Relaxed structures: Fm-3m MgS(100) on Pbcn BiVO4(010)

2 cells of MgS(100) on 1 of BiVO4(010), with [010] along [100]; the film is strained by +1.5% and −3.2% in the plane and +0.8% along its normal. The learned potential PET-MAD placed the film on the substrate, for up to three pairs of terminations. DFT then relaxed up to 6 Å on each side of the interface, with the rest of the substrate held and the rest of the film rigid, and the same atoms of each slab alone.

The interface (8 Bi, 14 Mg, 32 O, 14 S and 8 V atoms), relaxed in r2SCAN+rVV10:
76
Lattice="5.0138 0 0 0 5.2567 0 0 0 53.76" pbc="T T F"
O 3.266 0.197 6.78
O 1.741 2.43 6.786
V 2.506 1.311 7.736
Bi 0.001 3.939 7.755
O 3.788 2.207 8.648
O 1.23 0.415 8.653
O 1.199 3.08 9.499
O 3.816 4.799 9.496
V 2.506 3.944 10.337
Bi 0 1.316 10.446
O 3.222 2.84 11.37
O 1.792 5.048 11.371
O 4.276 0.214 12.726
O 0.737 2.415 12.726
Bi 2.507 3.942 13.621
V 0 1.314 13.773
O 1.279 0.438 14.629
O 3.735 2.19 14.629
O 1.279 3.066 15.438
O 3.735 4.819 15.438
V 0 3.942 16.294
Bi 2.507 1.314 16.447
O 4.276 2.842 17.342
O 0.737 5.043 17.342
O 3.244 0.214 18.689
O 1.769 2.415 18.689
Bi 0 3.942 19.584
V 2.507 1.314 19.736
O 1.228 0.438 20.592
O 3.786 2.19 20.592
O 1.228 3.066 21.401
O 3.786 4.819 21.401
V 2.507 3.942 22.257
Bi 0 1.314 22.409
O 3.244 2.842 23.304
O 1.769 5.043 23.304
O 4.287 0.214 24.65
O 0.726 2.417 24.65
Bi 2.508 3.946 25.541
V 0.001 1.316 25.695
O 1.311 0.451 26.521
O 3.707 2.184 26.521
O 1.224 3.043 27.358
O 3.795 4.848 27.355
Bi 2.509 1.318 28.343
V 0.002 3.947 28.255
O 4.146 2.864 29.215
O 0.869 5.031 29.214
S 3.659 0.078 31.221
S 1.356 2.561 31.221
Mg 3.857 2.712 31.293
Mg 1.158 5.185 31.293
Mg 3.726 0.039 33.841
Mg 1.29 2.602 33.841
S 3.794 2.659 33.867
S 1.223 5.238 33.867
Mg 1.255 0.007 36.472
S 3.762 0.007 36.472
S 1.255 2.635 36.472
Mg 3.762 2.635 36.472
S 1.255 0.007 39.082
Mg 3.762 0.007 39.082
Mg 1.255 2.635 39.082
S 3.762 2.635 39.082
Mg 1.255 0.007 41.694
S 3.762 0.007 41.694
S 1.255 2.635 41.694
Mg 3.762 2.635 41.694
S 1.255 0.003 44.272
S 3.762 2.632 44.272
Mg 3.761 0.007 44.355
Mg 1.254 2.635 44.355
Mg 1.253 0.007 46.79
Mg 3.76 2.635 46.79
S 3.761 0.004 46.98
S 1.254 2.632 46.98

The strained slab of Fm-3m MgS(100) alone (14 Mg and 14 S atoms), relaxed in r2SCAN+rVV10:
28
Lattice="5.0138 0 0 0 5.2567 0 0 0 28.8" pbc="T T F"
S 3.764 0.007 6.489
S 1.257 2.635 6.489
Mg 1.257 0.008 6.683
Mg 3.764 2.637 6.683
Mg 3.764 0.009 9.13
Mg 1.258 2.638 9.13
S 1.258 0.009 9.197
S 3.764 2.637 9.197
Mg 1.259 0.013 11.789
S 3.765 0.013 11.789
S 1.259 2.641 11.789
Mg 3.765 2.641 11.789
S 1.259 0.013 14.4
Mg 3.765 0.013 14.4
Mg 1.259 2.641 14.4
S 3.765 2.641 14.4
Mg 1.259 0.013 17.011
S 3.765 0.013 17.011
S 1.259 2.641 17.011
Mg 3.765 2.641 17.011
S 1.258 0.009 19.589
S 3.765 2.638 19.589
Mg 3.765 0.013 19.672
Mg 1.258 2.641 19.672
Mg 1.257 0.013 22.107
Mg 3.764 2.641 22.107
S 3.765 0.009 22.297
S 1.258 2.638 22.297
